Relaxed structures from a DFT study of these cases:
- tricarbonyl(trimethylenemethane)ruthenium adsorbed on a full inhibitor layer of butanethiol (bound by BuSH + OH* → C4H9S* + H2O; 3.0 per nm²) on hydroxylated monoclinic ZrO2(-111), with 4.5 bridging OH per nm²
- the reaction O-H* + Ru(tmm)(CO)3 → O-Ru(CO)3(tmm·H)* (Ru(tmm)(CO)3 = tricarbonyl(trimethylenemethane)ruthenium) at a full inhibitor layer of butanethiol (bound by BuSH + OH* → C4H9S* + H2O; 3.0 per nm²) on hydroxylated monoclinic ZrO2(-111), with 4.5 bridging OH per nm²
- the reaction [C4H9S]* + Ru(tmm)(CO)3 → [C4H9S]Ru(tmm)(CO)2* + CO (Ru(tmm)(CO)3 = tricarbonyl(trimethylenemethane)ruthenium) at a full inhibitor layer of butanethiol (bound by BuSH + OH* → C4H9S* + H2O; 3.0 per nm²) on hydroxylated monoclinic ZrO2(-111), with 4.5 bridging OH per nm²
- the reaction Ru(tmm)(CO)3 → Ru(tmm)(CO)2* + CO (Ru(tmm)(CO)3 = tricarbonyl(trimethylenemethane)ruthenium) at a full inhibitor layer of butanethiol (bound by BuSH + OH* → C4H9S* + H2O; 3.0 per nm²) on hydroxylated monoclinic ZrO2(-111), with 4.5 bridging OH per nm²
- tricarbonyl(trimethylenemethane)ruthenium adsorbed on a full inhibitor layer of butanethiol (bound by BuSH + OH* → C4H9S* + H2O; 3.0 per nm²), less one molecule per cell, on hydroxylated monoclinic ZrO2(-111), with 4.5 bridging OH per nm²
- the reaction [C4H9S]* + Ru(tmm)(CO)3 → [C4H9S]Ru(tmm)(CO)2* + CO (Ru(tmm)(CO)3 = tricarbonyl(trimethylenemethane)ruthenium) at a full inhibitor layer of butanethiol (bound by BuSH + OH* → C4H9S* + H2O; 3.0 per nm²), less one molecule per cell, on hydroxylated monoclinic ZrO2(-111), with 4.5 bridging OH per nm²
- the reaction O-H* + Ru(tmm)(CO)3 → O-Ru(CO)3(tmm·H)* (Ru(tmm)(CO)3 = tricarbonyl(trimethylenemethane)ruthenium) at a full inhibitor layer of butanethiol (bound by BuSH + OH* → C4H9S* + H2O; 3.0 per nm²), less one molecule per cell, on hydroxylated monoclinic ZrO2(-111), with 4.5 bridging OH per nm²
- the reaction Ru(tmm)(CO)3 → Ru(tmm)(CO)2* + CO (Ru(tmm)(CO)3 = tricarbonyl(trimethylenemethane)ruthenium) at a full inhibitor layer of butanethiol (bound by BuSH + OH* → C4H9S* + H2O; 3.0 per nm²), less one molecule per cell, on hydroxylated monoclinic ZrO2(-111), with 4.5 bridging OH per nm²

They can include metastable forms and reference structures, such as a clean host or a free molecule. Learned potentials proposed many of the starting structures, and made any amorphous part.

A slab (C19H42O78RuS3Zr36), relaxed in r2SCAN+rVV10 with the first 45 atoms held:
179
Lattice="11.9703 0 0 -4.9808 11.1149 0 0 0 30" pbc="T T F"
H 0.136 2.003 6.001
H 6.455 5.707 6.001
H 0.808 9.414 6
H 7.439 2.711 6.131
H 1.79 6.416 6.131
H -3.862 10.115 6.135
O -0.314 2.757 6.399
O 6.005 6.461 6.4
O 0.357 10.167 6.4
O 7.946 3.331 6.665
O 2.297 7.037 6.664
O -3.355 10.739 6.665
O 10.665 0.424 7.316
O 5.014 4.129 7.315
O -0.636 7.834 7.316
O 4.149 0.677 7.63
O 8.146 0.699 7.563
Zr 9.684 2.355 7.648
O -1.501 4.382 7.631
O 2.496 4.404 7.561
Zr 4.033 6.059 7.648
O -3.155 8.109 7.562
O 4.819 8.087 7.63
Zr -1.617 9.764 7.648
Zr 3.741 2.632 8.046
Zr -1.91 6.337 8.046
Zr 4.411 10.042 8.046
Zr 6.226 0.108 8.101
Zr 0.575 3.813 8.1
Zr 6.894 7.518 8.101
O 1.751 2.014 8.175
O 8.07 5.719 8.178
O 2.42 9.424 8.178
Zr 0.501 0.4 8.405
Zr 6.821 4.106 8.405
Zr 1.17 7.811 8.405
O 5.89 2.14 8.743
O 0.24 5.845 8.743
O 6.559 9.55 8.743
O -0.659 2.231 9.026
O 5.661 5.936 9.027
O 0.01 9.641 9.027
O 8.57 3.07 9.241
O 2.919 6.775 9.241
O -2.731 10.48 9.241
O 3.801 3.014 9.994
O -1.856 6.718 9.981
O 4.466 10.42 9.99
O 6.683 0.195 10.325
O 1.033 3.884 10.312
O 7.351 7.6 10.308
O 0.247 0.318 10.546
O 6.564 4.017 10.541
O 0.91 7.727 10.543
Zr -0.089 5.73 10.841
Zr 6.226 9.44 10.844
Zr 5.551 2.038 10.865
O 4.246 0.468 11.033
O -1.403 4.165 11.035
O 4.915 7.874 11.028
Zr 6.046 6.032 11.14
Zr -0.272 2.333 11.172
Zr 0.396 9.746 11.172
Zr 8.626 3.547 11.262
Zr 2.964 7.254 11.265
Zr -2.678 10.967 11.264
O 9.738 1.725 11.414
O 4.1 5.436 11.43
O -1.558 9.143 11.422
Zr 8.425 0.154 11.587
Zr 2.786 3.86 11.593
Zr -2.874 7.568 11.571
O 1.8 1.872 11.896
O 8.105 5.566 11.882
O 2.459 9.272 11.886
O 7.303 1.998 12.113
O 1.651 5.687 12.064
O -3.998 9.408 12.089
O -1.126 6.601 12.42
O 5.222 10.31 12.447
O 4.564 2.922 12.477
O -0.217 2.782 13.186
O 6.121 6.544 13.155
O 0.465 10.25 13.185
O 8.966 3.658 13.446
O 3.31 7.353 13.445
O -2.331 11.072 13.445
O 8.089 0.033 13.687
O 2.469 3.773 13.705
O -3.211 7.455 13.675
Zr 1.52 1.779 14.046
Zr 7.86 5.476 14.032
Zr 2.194 9.175 14.041
O 0.911 7.584 14.21
Zr 7.739 2.061 14.311
O 6.583 3.903 14.337
Zr 2.069 5.771 14.324
Zr -3.532 9.48 14.301
O 0.275 0.178 14.353
Zr -1.078 6.985 14.363
Zr 5.259 10.68 14.392
Zr 4.579 3.323 14.452
O 0.102 5.185 14.687
Zr 5.058 7.289 14.681
O 6.496 8.893 14.748
O -1.465 8.97 14.735
O 5.808 1.501 14.781
O 9.816 1.533 14.753
Zr -1.311 3.59 14.774
Zr -0.622 11.012 14.763
O 4.15 5.353 14.884
O 3.317 1.772 15.114
O -2.356 5.487 15.137
O 3.999 9.143 15.125
O 0.431 2.673 15.741
O 6.724 6.365 15.732
O 1.078 9.995 15.726
H 7.244 7.004 16.235
H 0.928 3.3 16.281
H 1.575 10.368 16.46
S 8.791 2.854 16.669
H 0.384 7.785 16.683
S -2.591 10.197 16.678
S 2.3 6.317 16.81
O 4.905 3.46 16.913
H 6.462 10.582 16.856
H 7.515 4.865 17.001
H 1.256 1.161 17.185
H -0.046 6.143 17.246
C 0.672 6.963 17.353
C 1.319 0.184 17.664
C 8.053 4.19 17.662
C 6.918 10.714 17.847
H -1.938 4.998 17.904
H 8.686 6.982 17.929
H 4.154 10.83 17.865
C 4.472 3.495 17.98
H 10.906 1.46 18.25
H 7.311 3.732 18.319
H 6.991 9.704 18.269
H 0.934 9.551 18.371
C 9.102 4.943 18.478
H 1.803 0.312 18.635
H 2.448 8.669 18.559
C 10.985 0.467 18.702
H 6.507 6.097 18.787
C 8.663 6.363 18.836
C 0.676 7.474 18.788
C 4.616 10.975 18.847
O 0.864 3.574 18.933
C 1.438 8.781 18.968
H -0.365 7.625 19.099
C 1.965 3.549 19.242
H 4.654 10 19.341
H 8.935 0.51 19.423
H 9.337 4.377 19.387
H 1.093 6.705 19.448
H 4.675 0.782 19.51
C 7.283 6.442 19.474
H -2.565 6.807 19.507
H 11.438 0.604 19.692
Ru 3.815 3.505 19.748
H 7.033 7.465 19.764
C 3.941 5.402 20.021
H 6.433 2.412 20.122
C 4.006 1.307 20.181
O 4.012 6.523 20.229
H 3.062 0.819 20.389
H 7.227 5.819 20.372
C 1.506 9.225 20.422
H 2.029 10.178 20.527
C 5.718 2.9 20.774
H 0.504 9.346 20.843
H 2.035 8.488 21.029
C 4.552 2.177 21.175
H 6.117 3.659 21.436
C 3.588 2.937 21.91
H 2.635 2.48 22.144
H 3.938 3.695 22.599

A slab (C12H36O75S3Zr36), relaxed in r2SCAN+rVV10 with the first 45 atoms held:
162
Lattice="11.9703 0 0 -4.9808 11.1149 0 0 0 27.5" pbc="T T F"
H 0.136 2.003 6.001
H 6.455 5.707 6.001
H 0.808 9.414 6
H 7.439 2.711 6.131
H 1.79 6.416 6.131
H -3.862 10.115 6.135
O -0.314 2.757 6.399
O 6.005 6.461 6.4
O 0.357 10.167 6.4
O 7.946 3.331 6.665
O 2.297 7.037 6.664
O -3.355 10.739 6.665
O 10.665 0.424 7.316
O 5.014 4.129 7.315
O -0.636 7.834 7.316
O 4.149 0.677 7.63
O 8.146 0.699 7.563
Zr 9.684 2.355 7.648
O -1.501 4.382 7.631
O 2.496 4.404 7.561
Zr 4.033 6.059 7.648
O -3.155 8.109 7.562
O 4.819 8.087 7.63
Zr -1.617 9.764 7.647
Zr 3.741 2.632 8.046
Zr -1.91 6.337 8.046
Zr 4.411 10.042 8.046
Zr 6.226 0.108 8.101
Zr 0.575 3.813 8.1
Zr 6.894 7.518 8.101
O 1.751 2.014 8.175
O 8.07 5.719 8.178
O 2.42 9.424 8.178
Zr 0.501 0.4 8.405
Zr 6.821 4.106 8.405
Zr 1.17 7.811 8.405
O 5.89 2.14 8.743
O 0.24 5.845 8.743
O 6.559 9.55 8.743
O -0.659 2.231 9.026
O 5.661 5.936 9.027
O 0.01 9.641 9.027
O 8.57 3.07 9.241
O 2.919 6.775 9.241
O -2.731 10.48 9.241
O 3.801 3.016 9.989
O -1.859 6.72 9.98
O 4.467 10.417 9.992
O 6.685 0.189 10.323
O 1.029 3.884 10.306
O 7.349 7.602 10.31
O 0.247 0.317 10.546
O 6.563 4.017 10.54
O 0.911 7.73 10.542
Zr -0.091 5.73 10.838
Zr 6.225 9.441 10.846
Zr 5.558 2.033 10.855
O 4.248 0.469 11.03
O -1.404 4.165 11.037
O 4.914 7.872 11.031
Zr 6.044 6.033 11.143
Zr -0.274 2.331 11.172
Zr 0.396 9.746 11.178
Zr 8.623 3.545 11.265
Zr 2.962 7.255 11.27
Zr -2.677 10.97 11.265
O 9.74 1.722 11.416
O 4.1 5.436 11.432
O -1.558 9.146 11.426
Zr 8.426 0.15 11.592
Zr 2.775 3.865 11.578
Zr -2.877 7.571 11.571
O 1.799 1.874 11.891
O 8.101 5.566 11.884
O 2.46 9.267 11.897
O 7.303 1.992 12.104
O 1.645 5.691 12.06
O -3.996 9.412 12.096
O -1.123 6.611 12.412
O 4.556 2.922 12.454
O 5.224 10.303 12.452
O -0.21 2.793 13.184
O 6.116 6.55 13.163
O 0.472 10.252 13.19
O 8.965 3.651 13.446
O -2.316 11.086 13.449
O 3.302 7.332 13.455
O 8.097 0.034 13.692
O 2.471 3.779 13.687
O -3.216 7.455 13.671
Zr 1.524 1.786 14.047
Zr 7.86 5.471 14.037
Zr 2.192 9.176 14.055
O 0.278 0.18 14.309
Zr 7.743 2.052 14.321
O 6.581 3.9 14.316
Zr 2.068 5.766 14.335
O 0.911 7.582 14.258
Zr -3.532 9.485 14.304
Zr 4.579 3.316 14.405
Zr -1.083 6.984 14.351
Zr 5.264 10.678 14.397
O 5.794 1.513 14.747
O 9.834 1.536 14.746
O 0.102 5.184 14.668
Zr 5.062 7.273 14.701
O -1.479 8.964 14.74
Zr -1.309 3.587 14.768
O 6.512 8.899 14.802
Zr -0.625 11.023 14.772
O 4.162 5.326 14.912
O 3.32 1.804 15.131
O -2.351 5.485 15.129
O 4.013 9.123 15.099
O 0.434 2.669 15.737
O 6.735 6.335 15.741
O 1.101 10.048 15.723
H 7.251 6.971 16.249
H 0.944 3.269 16.296
H 1.052 9.558 16.549
S 8.764 2.828 16.658
H 0.336 7.607 16.721
S -2.53 10.262 16.668
H 11.625 0.339 16.776
H 5.902 3.648 16.841
S 2.374 6.306 16.817
H -0.473 5.308 17.185
H 1.836 1.367 17.345
H 7.919 5.003 17.292
C 0.821 6.997 17.495
H 4.619 9.949 17.46
C 1.582 0.374 17.715
C 7.828 3.997 17.699
H 6.994 9.157 17.74
C 0.072 0.189 17.78
C 6.371 3.588 17.833
C -0.155 5.947 18.017
H 6.317 2.537 18.138
H 3.63 3.815 18.103
H 1.097 7.678 18.307
H -0.344 1.007 18.382
H 5.508 5.471 18.405
H -1.06 6.466 18.364
C 5.085 9.873 18.447
C 6.602 9.972 18.357
H 2.015 0.269 18.713
H 8.313 3.983 18.679
H -0.994 3.436 18.803
H 1.282 4.55 18.774
C 5.577 4.453 18.803
H 4.768 8.919 18.874
C 4.182 3.895 19.044
C 0.391 5.071 19.135
H 4.674 10.676 19.063
H 7.044 9.841 19.352
H 4.232 2.901 19.495
C -0.64 4.064 19.626
H 3.599 4.541 19.702
H 6.118 4.521 19.753
H 0.726 5.705 19.964
H -1.511 4.568 20.052
H -0.226 3.408 20.395

A slab (C12H36O75S3Zr36), relaxed in r2SCAN+rVV10 with the first 45 atoms held:
162
Lattice="11.9703 0 0 -4.9808 11.1149 0 0 0 27.5" pbc="T T F"
H 0.136 2.003 6.001
H 6.455 5.707 6.001
H 0.808 9.414 6
H 7.439 2.711 6.131
H 1.79 6.416 6.131
H -3.862 10.115 6.135
O -0.314 2.757 6.399
O 6.005 6.461 6.4
O 0.357 10.167 6.4
O 7.946 3.331 6.665
O 2.297 7.037 6.664
O -3.355 10.739 6.665
O 10.665 0.424 7.316
O 5.014 4.129 7.315
O -0.636 7.834 7.316
O 4.149 0.677 7.63
O 8.146 0.699 7.563
Zr 9.684 2.355 7.648
O -1.501 4.382 7.631
O 2.496 4.404 7.561
Zr 4.033 6.059 7.648
O -3.155 8.109 7.562
O 4.819 8.087 7.63
Zr -1.617 9.764 7.647
Zr 3.741 2.632 8.046
Zr -1.91 6.337 8.046
Zr 4.411 10.042 8.046
Zr 6.226 0.108 8.101
Zr 0.575 3.813 8.1
Zr 6.894 7.518 8.101
O 1.751 2.014 8.175
O 8.07 5.719 8.178
O 2.42 9.424 8.178
Zr 0.501 0.4 8.405
Zr 6.821 4.106 8.405
Zr 1.17 7.811 8.405
O 5.89 2.14 8.743
O 0.24 5.845 8.743
O 6.559 9.55 8.743
O -0.659 2.231 9.026
O 5.661 5.936 9.027
O 0.01 9.641 9.027
O 8.57 3.07 9.241
O 2.919 6.775 9.241
O -2.731 10.48 9.241
O 3.803 3.014 9.99
O -1.861 6.715 9.981
O 4.463 10.413 9.994
O 6.684 0.187 10.326
O 1.028 3.884 10.306
O 7.348 7.601 10.308
O 0.245 0.315 10.546
O 6.565 4.016 10.54
O 0.913 7.731 10.54
Zr -0.092 5.732 10.842
Zr 6.223 9.439 10.847
Zr 5.556 2.033 10.857
O 4.251 0.469 11.042
O -1.403 4.167 11.049
O 4.914 7.871 11.038
Zr 6.05 6.03 11.133
Zr -0.272 2.329 11.17
Zr 0.393 9.744 11.176
Zr 8.625 3.542 11.264
Zr 2.961 7.249 11.273
Zr -2.679 10.971 11.267
O 9.735 1.718 11.412
O 4.104 5.436 11.431
O -1.564 9.151 11.41
Zr 8.424 0.146 11.597
Zr 2.776 3.867 11.578
Zr -2.874 7.575 11.573
O 1.801 1.877 11.889
O 8.11 5.564 11.881
O 2.454 9.262 11.908
O 7.3 1.99 12.108
O 1.645 5.691 12.056
O -3.999 9.41 12.094
O -1.102 6.655 12.413
O 4.565 2.927 12.462
O 5.216 10.299 12.458
O 6.13 6.549 13.146
O -0.225 2.761 13.178
O 0.453 10.209 13.204
O 8.964 3.65 13.445
O -2.326 11.08 13.443
O 3.282 7.325 13.468
O 8.09 0.029 13.703
O 2.477 3.776 13.68
O -3.216 7.453 13.671
Zr 1.516 1.782 14.046
Zr 7.871 5.47 14.037
Zr 2.176 9.165 14.065
O 0.267 0.18 14.314
Zr 7.739 2.055 14.319
O 6.576 3.906 14.325
Zr -3.533 9.49 14.303
Zr 4.574 3.324 14.414
Zr 2.056 5.739 14.365
Zr -1.082 6.982 14.363
O 0.931 7.565 14.409
Zr 5.254 10.674 14.404
O 0.069 5.158 14.549
Zr 5.081 7.277 14.666
O -1.488 8.969 14.743
O 5.795 1.525 14.792
O 9.829 1.53 14.77
Zr -1.306 3.575 14.763
O 6.495 8.906 14.78
Zr -0.632 11.017 14.788
O 4.167 5.354 14.927
O 3.323 1.795 15.114
O -2.349 5.491 15.143
O 3.987 9.108 15.13
O 0.451 2.71 15.725
O 6.739 6.356 15.718
O 1.081 10.035 15.744
H 1.006 3.369 16.186
H 7.26 6.937 16.281
H 1.558 10.452 16.468
S 8.683 2.852 16.651
S -2.557 10.286 16.661
H 11.597 0.344 16.752
S 2.141 5.532 16.901
H -0.277 5.702 16.91
H 6.772 4.271 16.959
H 1.8 1.404 17.297
H 4.629 9.917 17.43
C 7.666 4.069 17.548
H 8.229 5.006 17.597
C 1.553 0.416 17.684
C 0.51 5.853 17.658
C 0.045 0.225 17.759
H 7.005 9.191 17.792
H 0.479 6.901 17.966
H 5.368 5.557 18.155
H -0.376 1.057 18.337
C 5.07 9.898 18.431
C 6.586 10.021 18.372
H 0.296 3.894 18.516
H 1.99 0.331 18.683
C 0.253 4.938 18.849
H -1.888 5.074 18.767
H 6.694 2.682 18.864
C 7.308 3.586 18.945
H 4.586 4.197 18.946
H 4.759 8.961 18.898
H 4.63 10.722 18.999
C 5.231 5.063 19.12
H 7.007 9.931 19.38
H 8.221 3.297 19.473
C -1.094 5.203 19.511
H 1.06 5.061 19.578
C 6.557 4.649 19.747
H 4.681 5.754 19.761
H -1.142 6.249 19.835
H 7.202 5.528 19.864
H -1.338 3.234 20.38
C -1.347 4.28 20.696
H 6.38 4.264 20.756
H 9.658 4.48 21.164
H -0.573 4.402 21.458

A slab (C19H42O78RuS3Zr36), relaxed in r2SCAN+rVV10 with the first 45 atoms held:
179
Lattice="11.9703 0 0 -4.9808 11.1149 0 0 0 30" pbc="T T F"
H 0.136 2.003 6.001
H 6.455 5.707 6.001
H 0.808 9.414 6
H 7.439 2.711 6.131
H 1.79 6.416 6.131
H -3.862 10.115 6.135
O -0.314 2.757 6.399
O 6.005 6.461 6.4
O 0.357 10.167 6.4
O 7.946 3.331 6.665
O 2.297 7.037 6.664
O -3.355 10.739 6.665
O 10.665 0.424 7.316
O 5.014 4.129 7.315
O -0.636 7.834 7.316
O 4.149 0.677 7.63
O 8.146 0.699 7.563
Zr 9.684 2.355 7.648
O -1.501 4.382 7.631
O 2.496 4.404 7.561
Zr 4.033 6.059 7.648
O -3.155 8.109 7.562
O 4.819 8.087 7.63
Zr -1.617 9.764 7.648
Zr 3.741 2.632 8.046
Zr -1.91 6.337 8.046
Zr 4.411 10.042 8.046
Zr 6.226 0.108 8.101
Zr 0.575 3.813 8.1
Zr 6.894 7.518 8.101
O 1.751 2.014 8.175
O 8.07 5.719 8.178
O 2.42 9.424 8.178
Zr 0.501 0.4 8.405
Zr 6.821 4.106 8.405
Zr 1.17 7.811 8.405
O 5.89 2.14 8.743
O 0.24 5.845 8.743
O 6.559 9.55 8.743
O -0.659 2.231 9.026
O 5.661 5.936 9.027
O 0.01 9.641 9.027
O 8.57 3.07 9.241
O 2.919 6.775 9.241
O -2.731 10.48 9.241
O 3.801 3.008 9.997
O -1.852 6.719 9.983
O 4.45 10.407 9.99
O 6.682 0.192 10.319
O 1.029 3.883 10.315
O 7.341 7.591 10.298
O 0.244 0.32 10.54
O 6.566 4.01 10.542
O 0.916 7.727 10.539
Zr 6.219 9.439 10.842
Zr 5.55 2.033 10.862
Zr -0.092 5.733 10.852
O 4.252 0.468 11.049
O -1.399 4.171 11.061
Zr 6.053 6.022 11.122
O 4.911 7.877 11.074
Zr 0.408 9.736 11.144
Zr -0.275 2.325 11.173
Zr 8.628 3.543 11.263
Zr 2.956 7.252 11.293
Zr -2.683 10.965 11.273
O 9.722 1.728 11.394
O 4.091 5.433 11.422
O -1.544 9.153 11.431
Zr 8.417 0.145 11.601
Zr 2.775 3.862 11.591
Zr -2.869 7.578 11.566
O 1.8 1.866 11.897
O 8.13 5.569 11.872
O 2.445 9.264 11.924
O 7.294 1.989 12.131
O 1.636 5.682 12.086
O -4.001 9.404 12.052
O -1.077 6.671 12.433
O 5.226 10.379 12.426
O 4.566 2.925 12.479
O 6.122 6.47 13.119
O -0.243 2.712 13.191
O 0.489 10.261 13.17
O 8.962 3.643 13.445
O 3.237 7.318 13.483
O -2.375 11.048 13.465
O 8.09 0.03 13.712
O 2.465 3.755 13.698
O -3.188 7.475 13.661
Zr 7.857 5.474 14.028
Zr 1.506 1.751 14.059
Zr 2.148 9.192 14.153
Zr 7.757 2.088 14.317
Zr -3.576 9.465 14.322
Zr 4.564 3.316 14.436
O 6.572 3.919 14.35
Zr 2.04 5.719 14.382
Zr -1.1 7.01 14.393
Zr 5.229 10.668 14.381
O 0.257 0.16 14.462
O 0.919 7.572 14.486
O 6.401 8.87 14.473
O 0.066 5.175 14.609
Zr 5.073 7.265 14.609
Zr -0.523 11.002 14.71
O 9.772 1.533 14.826
O 5.823 1.554 14.797
Zr -1.298 3.581 14.784
O 4.164 5.347 14.907
O -1.525 9.067 14.878
O 3.334 1.725 15.11
O -2.341 5.5 15.08
O 3.987 9.086 15.132
O 0.465 2.675 15.722
O 6.769 6.445 15.685
O 1.059 10.087 15.763
H 7.315 7.129 16.123
H 1.061 3.303 16.174
H 8.004 0.282 16.643
S 8.862 3.067 16.721
S 2.278 5.233 16.918
S -3.637 9.236 16.899
O -0.933 7.293 16.968
H 5.941 9.086 16.991
H 8.593 5.419 17.142
H 3.88 9.92 17.116
H 6.495 10.771 17.104
C -0.533 8.348 17.172
H 6.255 4.507 17.332
H -0.107 4.969 17.3
C 6.675 9.747 17.463
C 3.416 10.827 17.483
C 3.822 0.241 17.582
C 8.371 4.519 17.716
Ru 0.24 9.989 17.746
O 3.094 1.045 17.935
C 0.771 5.059 17.947
H 9.134 0.354 17.971
C 6.93 4.538 18.194
H 0.945 2.941 18.333
H 2.633 8.397 18.312
H 6.638 1.426 18.394
H 6.91 6.668 18.376
H 0.65 5.98 18.524
C 2.339 10.524 18.461
H 9.047 4.511 18.577
H 4.521 5.886 18.641
C 6.465 0.456 18.848
H 6.721 3.656 18.811
C 2.056 9.175 18.804
C 0.855 3.873 18.902
C 6.659 5.805 19.001
C 6.519 9.69 18.977
H 5.457 9.821 19.223
H 2.945 3.99 19.344
H 6.794 8.689 19.324
H 0.064 0.617 19.39
H -0.099 3.812 19.444
C -0.563 9.692 19.405
C 5.22 5.919 19.481
H -3.578 10.604 19.462
C -4.632 10.728 19.728
H 5.985 0.471 19.819
H 1.71 8.917 19.798
C 2.002 3.971 19.897
H 7.346 5.841 19.855
H 5.055 6.852 20.026
H 4.961 5.096 20.152
H 2.113 1.866 20.384
H 1.941 4.931 20.427
O -1.076 9.48 20.403
C 2.01 2.825 20.898
C 7.165 10.609 21.235
H 1.08 2.792 21.471
H 6.123 10.766 21.525
H 2.835 2.917 21.608
H 7.457 9.613 21.58
H 0.784 0.223 21.772

A slab (C19H42O78RuS3Zr36), relaxed in r2SCAN+rVV10 with the first 45 atoms held:
179
Lattice="11.9703 0 0 -4.9808 11.1149 0 0 0 30" pbc="T T F"
H 0.136 2.003 6.001
H 6.455 5.707 6.001
H 0.808 9.414 6
H 7.439 2.711 6.131
H 1.79 6.416 6.131
H -3.862 10.115 6.135
O -0.314 2.757 6.399
O 6.005 6.461 6.4
O 0.357 10.167 6.4
O 7.946 3.331 6.665
O 2.297 7.037 6.664
O -3.355 10.739 6.665
O 10.665 0.424 7.316
O 5.014 4.129 7.315
O -0.636 7.834 7.316
O 4.149 0.677 7.63
O 8.146 0.699 7.563
Zr 9.684 2.355 7.648
O -1.501 4.382 7.631
O 2.496 4.404 7.561
Zr 4.033 6.059 7.648
O -3.155 8.109 7.562
O 4.819 8.087 7.63
Zr -1.617 9.764 7.648
Zr 3.741 2.632 8.046
Zr -1.91 6.337 8.046
Zr 4.411 10.042 8.046
Zr 6.226 0.108 8.101
Zr 0.575 3.813 8.1
Zr 6.894 7.518 8.101
O 1.751 2.014 8.175
O 8.07 5.719 8.178
O 2.42 9.424 8.178
Zr 0.501 0.4 8.405
Zr 6.821 4.106 8.405
Zr 1.17 7.811 8.405
O 5.89 2.14 8.743
O 0.24 5.845 8.743
O 6.559 9.55 8.743
O -0.659 2.231 9.026
O 5.661 5.936 9.027
O 0.01 9.641 9.027
O 8.57 3.07 9.241
O 2.919 6.775 9.241
O -2.731 10.48 9.241
O 3.802 3.014 9.995
O -1.852 6.722 9.984
O 4.455 10.415 9.988
O 6.682 0.192 10.318
O 1.031 3.885 10.312
O 7.346 7.592 10.299
O 0.246 0.32 10.543
O 6.567 4.014 10.542
O 0.914 7.727 10.541
Zr 6.222 9.437 10.839
Zr 5.552 2.035 10.862
Zr -0.092 5.732 10.852
O 4.25 0.47 11.04
O -1.401 4.17 11.05
Zr 6.051 6.026 11.12
O 4.909 7.876 11.053
Zr 0.405 9.74 11.148
Zr -0.272 2.328 11.174
Zr 8.628 3.54 11.263
Zr 2.955 7.254 11.29
Zr -2.681 10.97 11.272
O 9.731 1.724 11.41
O 4.096 5.436 11.427
O -1.546 9.152 11.433
Zr 8.416 0.145 11.597
Zr 2.777 3.865 11.59
Zr -2.867 7.577 11.571
O 1.803 1.872 11.895
O 8.13 5.568 11.876
O 2.441 9.268 11.918
O 7.296 1.991 12.12
O 1.635 5.68 12.086
O -4.001 9.404 12.057
O -1.082 6.659 12.44
O 5.213 10.337 12.426
O 4.569 2.929 12.479
O 6.141 6.52 13.113
O -0.226 2.763 13.184
O 0.484 10.27 13.174
O 8.964 3.645 13.445
O 3.236 7.316 13.468
O -2.347 11.06 13.459
O 8.099 0.038 13.709
O 2.475 3.76 13.7
O -3.189 7.479 13.674
Zr 7.867 5.48 14.023
Zr 1.522 1.763 14.056
Zr 2.15 9.192 14.137
O 0.249 0.183 14.335
Zr 7.761 2.082 14.327
Zr -3.556 9.49 14.305
Zr 4.57 3.318 14.436
O 6.58 3.931 14.368
Zr 2.05 5.722 14.386
Zr -1.094 7.001 14.4
Zr 5.237 10.675 14.371
O 0.927 7.568 14.492
O 0.074 5.174 14.639
Zr 5.073 7.282 14.605
O 6.432 8.905 14.6
Zr -0.524 10.998 14.735
O 9.806 1.536 14.815
O 5.821 1.556 14.785
Zr -1.297 3.578 14.778
O -1.494 9.046 14.846
O 4.176 5.363 14.894
O 3.341 1.736 15.122
O -2.35 5.493 15.1
O 3.988 9.076 15.104
O 0.459 2.659 15.727
O 6.753 6.459 15.688
O 1.108 10.098 15.753
H 1.054 3.287 16.178
H 7.281 7.124 16.154
H 3.103 11.058 16.52
S 8.769 2.996 16.681
S -3.34 9.747 16.848
H 7.27 4.869 16.908
S 2.325 5.237 16.924
H 6.488 10.868 16.873
O -0.968 7.314 16.981
C -0.478 8.337 17.162
H 4.298 9.948 17.196
H -0.062 5.018 17.294
C 3.606 10.748 17.437
C 7.953 4.356 17.579
C 7.221 10.583 17.637
C 4.099 0.25 17.747
H 9.112 0.501 17.83
Ru 0.423 9.882 17.775
C 0.813 5.083 17.947
H 8.73 5.071 17.864
H 2.783 8.187 17.875
H 0.61 0.412 18.043
O 3.492 1.138 18.129
H 0.956 2.96 18.309
H 6.14 8.843 18.312
C 2.595 10.268 18.424
H 6.42 3.159 18.48
H 0.707 6.002 18.532
C 2.275 8.884 18.534
C 6.576 9.755 18.74
H 6.983 1.159 18.808
C 7.183 3.88 18.798
H 5.781 5.506 18.823
C 0.86 3.885 18.889
C 6.798 0.123 19.066
H 5.744 10.334 19.16
H -0.108 3.823 19.404
H 2.938 3.987 19.396
C -0.301 9.49 19.448
H 7.85 3.355 19.493
C 6.489 5.035 19.515
H 2.002 8.464 19.497
H -3.672 8.708 19.481
H 7.232 5.801 19.768
C 1.979 3.948 19.92
C 7.523 9.373 19.871
H 1.385 11.072 20.044
H -3.932 10.273 20.228
H 2.048 1.823 20.326
H 5.036 3.799 20.54
H 1.899 4.885 20.485
O -0.769 9.21 20.453
H 6.246 7.82 20.679
C 5.761 4.582 20.773
C 1.952 2.763 20.875
C 6.79 8.703 21.025
H 5.218 5.403 21.246
H 1.011 2.724 21.43
H 6.463 4.178 21.507
H 6.061 9.382 21.475
H 2.765 2.81 21.602
H 7.478 8.384 21.809
